Relaxed structures from a DFT study of NH2 adsorbed on Rh(111) precovered with 1.9 (EtCp) per nm²

They can include metastable forms and reference structures, such as a clean host or a free molecule. Learned potentials proposed many of the starting structures, and made any amorphous part.

A slab (C21H29NRh100), relaxed in rev-vdW-DF2 with the first 50 atoms held:
151
Lattice="13.4753 0 0 -6.7377 11.67 0 0 0 25" pbc="T T F"
Rh 0 1.556 6
Rh 2.695 1.556 6
Rh 5.39 1.556 6
Rh 8.085 1.556 6
Rh 10.78 1.556 6
Rh -1.347 3.89 6
Rh 1.348 3.89 6
Rh 4.043 3.89 6
Rh 6.738 3.89 6
Rh 9.433 3.89 6
Rh -2.695 6.224 6
Rh 0 6.224 6
Rh 2.695 6.224 6
Rh 5.39 6.224 6
Rh 8.085 6.224 6
Rh -4.043 8.558 6
Rh -1.347 8.558 6
Rh 1.348 8.558 6
Rh 4.043 8.558 6
Rh 6.738 8.558 6
Rh -5.39 10.892 6
Rh -2.695 10.892 6
Rh 0 10.892 6
Rh 2.695 10.892 6
Rh 5.39 10.892 6
Rh 1.348 0.778 8.2
Rh 4.043 0.778 8.2
Rh 6.738 0.778 8.2
Rh 9.433 0.778 8.2
Rh 12.128 0.778 8.2
Rh 0 3.112 8.2
Rh 2.695 3.112 8.2
Rh 5.39 3.112 8.2
Rh 8.085 3.112 8.2
Rh 10.78 3.112 8.2
Rh -1.347 5.446 8.2
Rh 1.348 5.446 8.2
Rh 4.043 5.446 8.2
Rh 6.738 5.446 8.2
Rh 9.433 5.446 8.2
Rh -2.695 7.78 8.2
Rh 0 7.78 8.2
Rh 2.695 7.78 8.2
Rh 5.39 7.78 8.2
Rh 8.085 7.78 8.2
Rh -4.043 10.114 8.2
Rh -1.347 10.114 8.2
Rh 1.348 10.114 8.2
Rh 4.043 10.114 8.2
Rh 6.738 10.114 8.2
Rh 4.031 2.336 10.345
Rh -1.34 2.328 10.365
Rh 1.339 2.331 10.368
Rh 9.434 2.334 10.368
Rh 6.739 2.358 10.373
Rh 0 4.682 10.384
Rh 2.694 4.687 10.379
Rh 5.402 4.667 10.363
Rh 8.084 4.669 10.374
Rh 10.773 4.656 10.364
Rh -1.335 6.982 10.37
Rh 1.348 6.996 10.371
Rh 4.047 6.997 10.374
Rh 6.751 7.006 10.374
Rh 9.428 6.998 10.374
Rh -5.389 9.346 10.365
Rh -2.693 9.333 10.357
Rh 0.006 9.331 10.365
Rh 2.687 9.329 10.357
Rh 5.383 9.344 10.379
Rh -6.734 11.664 10.38
Rh -4.038 11.653 10.404
Rh -1.346 11.668 10.353
Rh 1.332 11.666 10.384
Rh 4.052 11.654 10.382
Rh 8.074 1.539 12.508
Rh 2.715 1.577 12.511
Rh 5.371 1.608 12.496
Rh 10.76 1.564 12.509
Rh -1.362 3.875 12.52
Rh 1.347 3.861 12.513
Rh 4.038 3.879 12.51
Rh -2.678 6.218 12.506
Rh 5.379 6.23 12.5
Rh -1.372 8.506 12.473
Rh -4.035 8.559 12.512
Rh 4.053 8.569 12.508
Rh 6.74 8.552 12.501
Rh 2.667 10.887 12.521
Rh -0.01 1.565 12.62
Rh 9.422 3.867 12.618
Rh 1.329 8.563 12.573
Rh -2.662 10.895 12.62
Rh -0.017 10.909 12.615
Rh 2.709 6.223 12.67
Rh 8.102 6.245 12.68
Rh -5.362 10.891 12.677
Rh 6.724 3.886 12.755
Rh -0.003 6.193 12.793
Rh 5.363 10.892 12.753
N -1.336 10.799 14.21
C 0.006 0.937 14.641
C 8.89 4.183 14.644
C 2.569 7.326 14.647
C 1.321 8.107 14.624
C 1.21 0.079 14.677
C 6.606 4.811 14.748
C 8.799 5.659 14.67
C 2.249 5.927 14.727
C 7.414 6.045 14.71
C -5.936 10.371 14.714
C 12.31 0.027 14.775
C 7.495 3.676 14.785
H -1.692 4.283 14.824
C 0.773 5.793 14.837
C 0.221 7.122 14.755
H -1.34 9.939 14.768
C 6.063 10.341 14.752
H -1.35 11.608 14.837
H 2.865 10.747 14.854
H 2.177 0.441 15.033
H 10.65 1.375 14.983
H 7.654 1.538 15.001
H 5.152 2.084 15.04
H 9.621 6.289 15.017
H 3.526 7.753 14.957
H 5.59 4.803 15.146
H 7.041 6.994 15.102
H 1.263 9.069 15.144
H -5.323 9.553 15.097
H 0 1.863 15.226
H 9.673 3.689 15.231
H 2.907 5.169 15.16
H -0.749 7.396 15.176
H 5.518 9.486 15.158
H 0.705 3.724 15.327
C 11.093 0.512 15.528
C 7.247 2.405 15.564
C 0.258 4.665 15.695
C -1.248 4.52 15.813
C 3.277 11.146 15.805
C 5.793 2.147 15.943
H -1.723 5.447 16.173
H 3.667 10.294 16.385
H 2.441 11.589 16.367
H 11.458 0.927 16.49
H 5.697 1.213 16.518
H 7.857 2.472 16.488
H -1.514 3.709 16.509
H 5.389 2.957 16.57
H 0.689 4.827 16.705

A slab (C21H29NRh100), relaxed in rev-vdW-DF2 with the first 50 atoms held:
151
Lattice="13.4753 0 0 -6.7377 11.67 0 0 0 25" pbc="T T F"
Rh 0 1.556 6
Rh 2.695 1.556 6
Rh 5.39 1.556 6
Rh 8.085 1.556 6
Rh 10.78 1.556 6
Rh -1.347 3.89 6
Rh 1.348 3.89 6
Rh 4.043 3.89 6
Rh 6.738 3.89 6
Rh 9.433 3.89 6
Rh -2.695 6.224 6
Rh 0 6.224 6
Rh 2.695 6.224 6
Rh 5.39 6.224 6
Rh 8.085 6.224 6
Rh -4.043 8.558 6
Rh -1.347 8.558 6
Rh 1.348 8.558 6
Rh 4.043 8.558 6
Rh 6.738 8.558 6
Rh -5.39 10.892 6
Rh -2.695 10.892 6
Rh 0 10.892 6
Rh 2.695 10.892 6
Rh 5.39 10.892 6
Rh 1.348 0.778 8.2
Rh 4.043 0.778 8.2
Rh 6.738 0.778 8.2
Rh 9.433 0.778 8.2
Rh 12.128 0.778 8.2
Rh 0 3.112 8.2
Rh 2.695 3.112 8.2
Rh 5.39 3.112 8.2
Rh 8.085 3.112 8.2
Rh 10.78 3.112 8.2
Rh -1.347 5.446 8.2
Rh 1.348 5.446 8.2
Rh 4.043 5.446 8.2
Rh 6.738 5.446 8.2
Rh 9.433 5.446 8.2
Rh -2.695 7.78 8.2
Rh 0 7.78 8.2
Rh 2.695 7.78 8.2
Rh 5.39 7.78 8.2
Rh 8.085 7.78 8.2
Rh -4.043 10.114 8.2
Rh -1.347 10.114 8.2
Rh 1.348 10.114 8.2
Rh 4.043 10.114 8.2
Rh 6.738 10.114 8.2
Rh 4.032 2.334 10.344
Rh -1.339 2.329 10.362
Rh 1.339 2.33 10.363
Rh 6.74 2.35 10.363
Rh 9.436 2.332 10.362
Rh -0.001 4.688 10.384
Rh 2.695 4.678 10.363
Rh 5.411 4.663 10.371
Rh 8.084 4.67 10.37
Rh 10.774 4.659 10.361
Rh -1.339 6.99 10.364
Rh 1.346 7.001 10.375
Rh 4.044 7.001 10.37
Rh 6.75 7.005 10.378
Rh 9.421 6.996 10.384
Rh -5.39 9.346 10.367
Rh -2.694 9.331 10.364
Rh 0.013 9.329 10.379
Rh 2.685 9.331 10.365
Rh 5.384 9.343 10.382
Rh -6.735 11.664 10.38
Rh -4.041 11.653 10.401
Rh -1.346 11.665 10.35
Rh 1.332 11.666 10.39
Rh 4.053 11.655 10.38
Rh 8.077 1.541 12.509
Rh 2.715 1.579 12.507
Rh 5.375 1.612 12.489
Rh 10.764 1.567 12.504
Rh -1.354 3.881 12.517
Rh 1.349 3.865 12.51
Rh 4.034 3.891 12.505
Rh -2.68 6.223 12.505
Rh 5.373 6.241 12.502
Rh -1.373 8.518 12.479
Rh 6.738 8.547 12.508
Rh -4.038 8.556 12.52
Rh 4.049 8.573 12.51
Rh 2.67 10.899 12.521
Rh -0.001 1.567 12.611
Rh 9.447 3.889 12.586
Rh 2.7 6.199 12.599
Rh -2.67 10.904 12.61
Rh -0.026 10.926 12.621
Rh 6.731 3.876 12.728
Rh 8.082 6.233 12.721
Rh 1.355 8.571 12.674
Rh -5.366 10.887 12.678
Rh -0.004 6.206 12.774
Rh 5.365 10.901 12.755
N -1.373 10.893 14.217
C 0.045 0.956 14.635
C 9.035 4.187 14.627
C 2.224 6.459 14.634
C 1.224 0.064 14.675
C 7.72 3.528 14.7
C 8.762 5.642 14.699
C 7.339 5.842 14.748
C 2.168 7.929 14.655
C 0.797 8.35 14.724
C -5.963 10.37 14.719
H 5.343 0.058 14.811
C 12.323 0.081 14.775
C 6.673 4.512 14.803
C 0.82 5.979 14.786
C -0.042 7.135 14.77
H -1.418 10.057 14.808
C 6.036 10.381 14.764
H 10.703 1.483 14.931
H -1.379 4.096 14.872
H 2.825 10.9 14.872
H 2.199 0.401 15.034
H 7.615 2.495 15.041
H 4.547 4.734 14.969
H 3.011 8.539 14.983
H 4.978 2.259 15.053
H 1.111 3.879 15.105
H 9.496 6.353 15.084
H 0.484 9.308 15.14
H -5.373 9.534 15.099
H 0.071 1.889 15.208
H 9.881 3.763 15.178
H 3.007 5.954 15.211
H 6.858 6.73 15.167
H -1.051 7.148 15.188
H 5.471 9.543 15.176
C 11.115 0.621 15.504
C 5.381 4.325 15.569
C 0.576 4.723 15.588
C -0.88 4.355 15.829
C 3.259 11.306 15.81
C 5.053 2.887 15.96
H -1.443 5.186 16.283
H 9.181 0.132 16.357
H 3.615 10.46 16.419
H 11.487 1.055 16.454
H 4.081 2.839 16.474
H -0.965 3.487 16.501
H 5.44 4.951 16.482
H 5.817 2.46 16.628
H 1.08 4.874 16.565

A slab (C21H29NRh100), relaxed in rev-vdW-DF2 with the first 50 atoms held:
151
Lattice="13.4753 0 0 -6.7377 11.67 0 0 0 25" pbc="T T F"
Rh 0 1.556 6
Rh 2.695 1.556 6
Rh 5.39 1.556 6
Rh 8.085 1.556 6
Rh 10.78 1.556 6
Rh -1.347 3.89 6
Rh 1.348 3.89 6
Rh 4.043 3.89 6
Rh 6.738 3.89 6
Rh 9.433 3.89 6
Rh -2.695 6.224 6
Rh 0 6.224 6
Rh 2.695 6.224 6
Rh 5.39 6.224 6
Rh 8.085 6.224 6
Rh -4.043 8.558 6
Rh -1.347 8.558 6
Rh 1.348 8.558 6
Rh 4.043 8.558 6
Rh 6.738 8.558 6
Rh -5.39 10.892 6
Rh -2.695 10.892 6
Rh 0 10.892 6
Rh 2.695 10.892 6
Rh 5.39 10.892 6
Rh 1.348 0.778 8.2
Rh 4.043 0.778 8.2
Rh 6.738 0.778 8.2
Rh 9.433 0.778 8.2
Rh 12.128 0.778 8.2
Rh 0 3.112 8.2
Rh 2.695 3.112 8.2
Rh 5.39 3.112 8.2
Rh 8.085 3.112 8.2
Rh 10.78 3.112 8.2
Rh -1.347 5.446 8.2
Rh 1.348 5.446 8.2
Rh 4.043 5.446 8.2
Rh 6.738 5.446 8.2
Rh 9.433 5.446 8.2
Rh -2.695 7.78 8.2
Rh 0 7.78 8.2
Rh 2.695 7.78 8.2
Rh 5.39 7.78 8.2
Rh 8.085 7.78 8.2
Rh -4.043 10.114 8.2
Rh -1.347 10.114 8.2
Rh 1.348 10.114 8.2
Rh 4.043 10.114 8.2
Rh 6.738 10.114 8.2
Rh 4.04 2.333 10.346
Rh 8.072 0.001 10.395
Rh 10.779 0.006 10.386
Rh 1.344 2.333 10.351
Rh 6.754 2.326 10.363
Rh 9.432 2.328 10.373
Rh 12.117 2.321 10.377
Rh -0.01 4.677 10.377
Rh 2.69 4.691 10.372
Rh 5.398 4.671 10.352
Rh 8.099 4.669 10.366
Rh 10.774 4.658 10.363
Rh -4.039 7.008 10.365
Rh -1.335 6.991 10.365
Rh 1.348 6.998 10.37
Rh 4.032 6.999 10.369
Rh 6.736 7.019 10.38
Rh -5.389 9.336 10.379
Rh -2.7 9.331 10.376
Rh 0.006 9.334 10.37
Rh 2.69 9.341 10.368
Rh 5.395 9.328 10.373
Rh -4.041 11.646 10.415
Rh -6.72 11.655 10.371
Rh -1.349 11.663 10.351
Rh 0.008 1.557 12.508
Rh 2.693 1.58 12.525
Rh 5.372 1.618 12.492
Rh -1.34 3.885 12.511
Rh 1.345 3.856 12.504
Rh 4.041 3.886 12.509
Rh 6.714 3.907 12.506
Rh -2.704 6.21 12.513
Rh 5.385 6.21 12.516
Rh 8.079 6.204 12.509
Rh -1.369 8.506 12.475
Rh 4.054 8.56 12.506
Rh 2.681 10.868 12.508
Rh 5.377 10.896 12.501
Rh 9.427 3.912 12.634
Rh -4.044 8.539 12.604
Rh 1.343 8.56 12.588
Rh -2.644 10.928 12.596
Rh -0.023 10.896 12.591
Rh 8.061 1.56 12.685
Rh 10.787 1.558 12.713
Rh 0 6.194 12.716
Rh 2.716 6.221 12.724
Rh 6.723 8.556 12.712
Rh -5.362 10.906 12.743
N -1.312 10.859 14.211
C 1.296 8.04 14.627
C -4.555 8.775 14.64
C 8.648 1.089 14.712
C 10.124 1.084 14.73
C 8.212 2.458 14.666
C 10.57 2.451 14.711
C 9.394 3.366 14.685
C 0.71 5.743 14.738
C 0.173 7.078 14.697
C 2.524 7.228 14.703
C 7.531 8.26 14.698
C 6.624 9.378 14.741
C -4.675 10.244 14.733
H 5.428 0.025 14.807
C 2.195 5.829 14.798
H -2.706 5.897 14.848
H -1.334 10.02 14.801
C -6.056 10.631 14.814
H 12.917 0.719 14.919
H 7.244 2.801 15.042
H 3.02 3.848 15.008
H 4.998 5.469 15.032
H 3.471 7.648 15.049
H 10.692 0.249 15.143
H 8.06 0.258 15.105
H 11.538 2.774 15.103
H -0.808 7.349 15.094
H 7.29 7.266 15.081
H 5.61 9.327 15.145
H -3.861 10.866 15.1
H 1.842 1.517 15.15
H 0.182 4.883 15.155
H -3.763 8.259 15.196
H 1.243 8.994 15.167
H 8.425 5.134 15.405
C 0.171 0.18 15.555
C 2.994 4.801 15.573
C 9.301 4.519 15.677
C -2.944 5.405 15.814
C 4.415 5.222 15.939
C 1.251 1.158 16.012
H -2.054 4.833 16.12
H 6.339 11.491 16.435
H 0.795 2.038 16.49
H 4.938 4.402 16.453
H 2.429 4.581 16.501
H 4.421 6.099 16.605
H -3.111 6.191 16.567
H 1.938 0.696 16.738
H 9.071 4.078 16.67

A slab (C21H29NRh100), relaxed in rev-vdW-DF2 with the first 50 atoms held:
151
Lattice="13.4753 0 0 -6.7377 11.67 0 0 0 25" pbc="T T F"
Rh 0 1.556 6
Rh 2.695 1.556 6
Rh 5.39 1.556 6
Rh 8.085 1.556 6
Rh 10.78 1.556 6
Rh -1.347 3.89 6
Rh 1.348 3.89 6
Rh 4.043 3.89 6
Rh 6.738 3.89 6
Rh 9.433 3.89 6
Rh -2.695 6.224 6
Rh 0 6.224 6
Rh 2.695 6.224 6
Rh 5.39 6.224 6
Rh 8.085 6.224 6
Rh -4.043 8.558 6
Rh -1.347 8.558 6
Rh 1.348 8.558 6
Rh 4.043 8.558 6
Rh 6.738 8.558 6
Rh -5.39 10.892 6
Rh -2.695 10.892 6
Rh 0 10.892 6
Rh 2.695 10.892 6
Rh 5.39 10.892 6
Rh 1.348 0.778 8.2
Rh 4.043 0.778 8.2
Rh 6.738 0.778 8.2
Rh 9.433 0.778 8.2
Rh 12.128 0.778 8.2
Rh 0 3.112 8.2
Rh 2.695 3.112 8.2
Rh 5.39 3.112 8.2
Rh 8.085 3.112 8.2
Rh 10.78 3.112 8.2
Rh -1.347 5.446 8.2
Rh 1.348 5.446 8.2
Rh 4.043 5.446 8.2
Rh 6.738 5.446 8.2
Rh 9.433 5.446 8.2
Rh -2.695 7.78 8.2
Rh 0 7.78 8.2
Rh 2.695 7.78 8.2
Rh 5.39 7.78 8.2
Rh 8.085 7.78 8.2
Rh -4.043 10.114 8.2
Rh -1.347 10.114 8.2
Rh 1.348 10.114 8.2
Rh 4.043 10.114 8.2
Rh 6.738 10.114 8.2
Rh 10.769 0.002 10.347
Rh 0.004 0.018 10.364
Rh 2.7 0.003 10.375
Rh -1.334 2.333 10.367
Rh 1.351 2.334 10.374
Rh 4.032 2.318 10.37
Rh 6.736 2.345 10.371
Rh 9.43 2.353 10.377
Rh 0.01 4.671 10.371
Rh 2.69 4.661 10.368
Rh 5.397 4.653 10.363
Rh 8.088 4.663 10.372
Rh 10.777 4.659 10.384
Rh -1.353 7.007 10.375
Rh 1.35 7.012 10.372
Rh 4.043 7 10.361
Rh 6.746 6.998 10.368
Rh 9.426 6.995 10.361
Rh -2.692 9.328 10.367
Rh 0.004 9.332 10.378
Rh 2.697 9.32 10.404
Rh 5.391 9.335 10.354
Rh 8.069 9.334 10.388
Rh -1.334 11.662 10.368
Rh 1.333 11.665 10.376
Rh 5.387 1.547 12.512
Rh 8.082 1.539 12.504
Rh 10.78 1.552 12.508
Rh -1.36 3.9 12.51
Rh 4.055 3.883 12.502
Rh -2.68 6.232 12.514
Rh 0.004 6.203 12.513
Rh 2.696 6.22 12.52
Rh 5.361 6.182 12.47
Rh -4.061 8.555 12.522
Rh -5.393 10.872 12.504
Rh -2.704 10.896 12.502
Rh 2.72 10.916 12.506
Rh 5.374 10.948 12.493
Rh 1.359 3.916 12.645
Rh 8.084 6.229 12.587
Rh -1.376 8.544 12.633
Rh 4.08 8.564 12.612
Rh 6.724 8.58 12.621
Rh -0.009 1.565 12.694
Rh 2.708 1.553 12.702
Rh 6.727 3.874 12.707
Rh 9.444 3.887 12.738
Rh 1.368 8.55 12.687
Rh -0.011 10.9 12.707
N 5.402 8.519 14.218
C 8.037 5.71 14.632
C 2.077 1.047 14.721
C 0.601 1.077 14.715
C 2.549 2.406 14.702
C 0.193 2.455 14.675
C 1.389 3.343 14.689
C 7.351 3.437 14.737
C 6.875 4.794 14.688
C 9.231 4.845 14.717
C 0.473 8.248 14.668
C -0.906 8.811 14.682
C 1.438 9.311 14.717
C -0.708 10.286 14.702
C 0.698 10.589 14.729
C 8.836 3.46 14.787
H 2.764 5.9 14.849
H 5.404 7.681 14.808
H -3.8 8.754 14.848
H 5.397 9.352 14.815
H 2.639 0.199 15.115
H 0 0.264 15.125
H 9.396 1.409 15.134
H 6.778 2.603 15.149
H 3.525 2.707 15.089
H -0.76 2.817 15.068
H 5.896 5.108 15.056
H 10.188 5.21 15.097
H 0.663 7.244 15.051
H 2.447 9.213 15.12
H -1.473 10.965 15.085
H 1.123 11.503 15.145
H 8.015 6.666 15.167
H 10.686 2.578 15.392
H -1.957 7.089 15.396
C 9.608 2.411 15.549
H 0.444 5.091 15.487
C 1.338 4.479 15.704
C -1.863 8.156 15.671
C 2.573 5.368 15.805
C -3.246 8.779 15.81
H 3.479 4.786 16.037
H -3.193 9.832 16.129
H 2.447 6.125 16.594
H -3.845 8.234 16.556
H 1.158 4.017 16.698
H -1.368 8.175 16.664
C 9.288 2.442 17.051
H 8.222 2.239 17.236
H 9.522 3.426 17.483
H 9.875 1.683 17.589
